Relaxed structures: Fm-3m ScAs(100) on I4/mmm Sr2TiO4(001)

5 cells of ScAs(100) on 5 of Sr2TiO4(001), with [03-1] along [2-10]; the film is strained by +0.3% and +0.3% in the plane and +0.1% along its normal. The learned potential PET-MAD placed the film on the substrate, for up to three pairs of terminations. DFT then relaxed up to 6 Å on each side of the interface, with the rest of the substrate held and the rest of the film rigid, and the same atoms of each slab alone.

The interface (25 As, 60 O, 25 Sc, 30 Sr and 15 Ti atoms), relaxed in r2SCAN+rVV10:
155
Lattice="3.8813 7.7626 0 -7.7626 3.8813 0 0 0 44.8" pbc="T T F"
O -3.888 3.88 7.092
O -0.007 3.88 7.092
O -3.888 7.762 7.092
O -0.007 7.762 7.092
O 3.874 7.762 7.092
Sr -1.936 1.946 7.258
Sr -5.817 5.828 7.258
Sr -1.936 5.828 7.258
Sr 1.946 5.828 7.258
Sr -1.936 9.709 7.258
Ti 0.002 0.004 9.032
O -3.884 1.941 9.044
O -0.003 1.942 9.044
O -5.825 3.882 9.046
Ti -3.879 3.885 9.032
O -1.944 3.882 9.046
Ti 0.002 3.885 9.032
O 1.937 3.883 9.046
O -3.884 5.823 9.044
O -0.003 5.823 9.044
Ti -3.879 7.767 9.032
O -1.944 7.764 9.046
Ti 0.002 7.767 9.032
O 1.937 7.764 9.046
O -3.884 9.704 9.044
Sr -1.939 1.944 10.89
Sr -5.82 5.825 10.89
Sr -1.939 5.825 10.89
Sr 1.942 5.825 10.89
Sr -1.939 9.706 10.89
O -3.886 3.882 11.045
O -0.005 3.882 11.045
O -3.886 7.764 11.045
O -0.005 7.763 11.045
O 3.876 7.763 11.045
O -1.941 1.941 13.358
O -5.822 5.822 13.358
O -1.941 5.822 13.358
O 1.941 5.822 13.358
O -1.941 9.703 13.358
Sr 0 0 13.517
Sr -3.881 3.881 13.517
Sr 0 3.881 13.517
Sr -3.881 7.763 13.517
Sr 0 7.763 13.517
O -3.881 1.941 15.348
Ti -1.941 1.941 15.348
O 0 1.941 15.348
O -5.822 3.881 15.348
O -1.941 3.881 15.348
O 1.941 3.881 15.348
Ti -5.822 5.822 15.348
O -3.881 5.822 15.348
Ti -1.941 5.822 15.348
O 0 5.822 15.348
Ti 1.941 5.822 15.348
O -1.941 7.763 15.348
O 1.941 7.763 15.348
O -3.881 9.703 15.348
Ti -1.941 9.703 15.348
Sr 0 0 17.179
Sr -3.881 3.881 17.179
Sr 0 3.881 17.179
Sr -3.881 7.763 17.179
Sr 0 7.763 17.179
O -1.941 1.941 17.337
O -5.822 5.822 17.337
O -1.941 5.822 17.337
O 1.941 5.822 17.337
O -1.941 9.703 17.337
O -4 3.895 19.593
O 0.127 3.864 19.595
O 0.004 7.759 19.622
O -3.879 7.92 19.691
O -3.881 11.485 19.692
Sr -2 1.939 19.813
Sr -5.82 5.821 19.82
Sr -1.876 5.822 19.814
Sr 1.809 5.83 19.811
Sr -1.805 9.695 19.811
O -1.937 3.881 21.419
Ti -3.876 7.79 21.515
Ti -3.88 11.615 21.517
O -3.858 1.932 21.6
O 0.004 1.874 21.605
O -0.014 5.828 21.608
O -3.88 5.885 21.602
O -5.855 3.849 21.738
Ti -3.839 3.877 21.664
Ti -0.038 3.885 21.666
O -5.781 7.792 21.744
O 1.994 7.723 21.757
O -1.986 7.795 21.75
Ti 0 7.764 21.783
O -3.877 9.7 22.044
O -3.711 3.857 23.467
O -0.164 3.895 23.471
Sr -5.82 5.825 23.508
Sr -1.875 1.896 23.604
Sr 1.894 5.669 23.636
Sr -1.997 5.857 23.602
O 0.002 7.766 23.585
Sr -1.892 9.871 23.645
O 0.172 0.442 24.285
O -4.024 7.284 24.294
Sc -7.432 4.532 26.241
Sc -4.176 7.07 26.246
As 0.787 3.52 26.535
As -4.628 4.195 26.534
As -3.86 9.682 26.645
As -1.484 6.572 26.687
As 1.527 8.904 26.686
Sc -1.92 3.859 26.932
Sc 1.16 6.176 27.004
Sc -1.115 9.3 26.999
Sc 0.842 3.409 29.411
Sc -4.679 4.303 29.411
As -7.35 4.632 29.412
As -4.25 6.963 29.413
Sc -2.253 1.14 29.478
As -1.919 3.857 29.51
As 1.185 6.176 29.545
Sc -1.584 6.574 29.478
As -1.14 9.3 29.543
Sc -3.858 9.679 29.454
As 0.798 3.469 32.203
Sc -1.918 3.857 32.203
As -4.635 4.245 32.203
Sc -7.352 4.633 32.203
Sc 1.187 6.186 32.203
As -1.53 6.574 32.203
Sc -4.247 6.962 32.203
As 1.575 8.902 32.203
Sc -1.142 9.291 32.203
As -3.859 9.679 32.203
Sc 0.799 3.471 34.939
As -1.92 3.858 34.917
Sc -4.635 4.247 34.939
As -7.354 4.634 34.917
As 1.185 6.187 34.917
Sc -1.53 6.576 34.939
As -4.249 6.963 34.917
Sc 1.575 8.905 34.939
As -1.144 9.292 34.917
Sc -3.859 9.681 34.939
Sc -1.92 3.863 37.552
Sc -7.354 4.639 37.552
Sc 1.185 6.192 37.552
Sc -4.249 6.968 37.552
Sc -1.144 9.297 37.552
As 0.799 3.472 37.732
As -4.634 4.248 37.732
As -1.529 6.577 37.732
As 1.576 8.906 37.732
As -3.858 9.682 37.732

The strained slab of Fm-3m ScAs(100) alone (25 As and 25 Sc atoms), relaxed in r2SCAN+rVV10:
50
Lattice="3.8813 7.7626 0 -7.7626 3.8813 0 0 0 25.6" pbc="T T F"
As 0.805 3.47 7.271
As -4.63 4.246 7.272
As -1.525 6.574 7.273
As 1.581 8.903 7.271
As -3.853 9.68 7.272
Sc -1.915 3.862 7.452
Sc -7.349 4.637 7.452
Sc 1.192 6.189 7.452
Sc -4.245 6.964 7.451
Sc -1.139 9.295 7.452
Sc 0.803 3.467 10.063
As -1.915 3.856 10.087
Sc -4.631 4.243 10.062
As -7.348 4.632 10.087
As 1.191 6.184 10.087
Sc -1.526 6.572 10.062
As -4.243 6.96 10.087
Sc 1.579 8.901 10.062
As -1.138 9.289 10.087
Sc -3.854 9.677 10.061
As 0.805 3.466 12.8
Sc -1.912 3.854 12.8
As -4.629 4.243 12.8
Sc -7.346 4.631 12.8
Sc 1.193 6.183 12.8
As -1.524 6.571 12.8
Sc -4.241 6.96 12.8
As 1.581 8.9 12.8
Sc -1.136 9.288 12.8
As -3.853 9.676 12.8
Sc 0.805 3.469 15.536
As -1.914 3.856 15.514
Sc -4.629 4.245 15.536
As -7.348 4.632 15.514
As 1.191 6.184 15.514
Sc -1.524 6.574 15.536
As -4.242 6.961 15.514
Sc 1.581 8.903 15.536
As -1.138 9.29 15.514
Sc -3.853 9.679 15.536
Sc -1.914 3.861 18.149
Sc -7.348 4.637 18.149
Sc 1.191 6.19 18.149
Sc -4.243 6.966 18.149
Sc -1.138 9.295 18.149
As 0.805 3.47 18.329
As -4.628 4.246 18.329
As -1.523 6.575 18.329
As 1.582 8.904 18.329
As -3.852 9.68 18.329
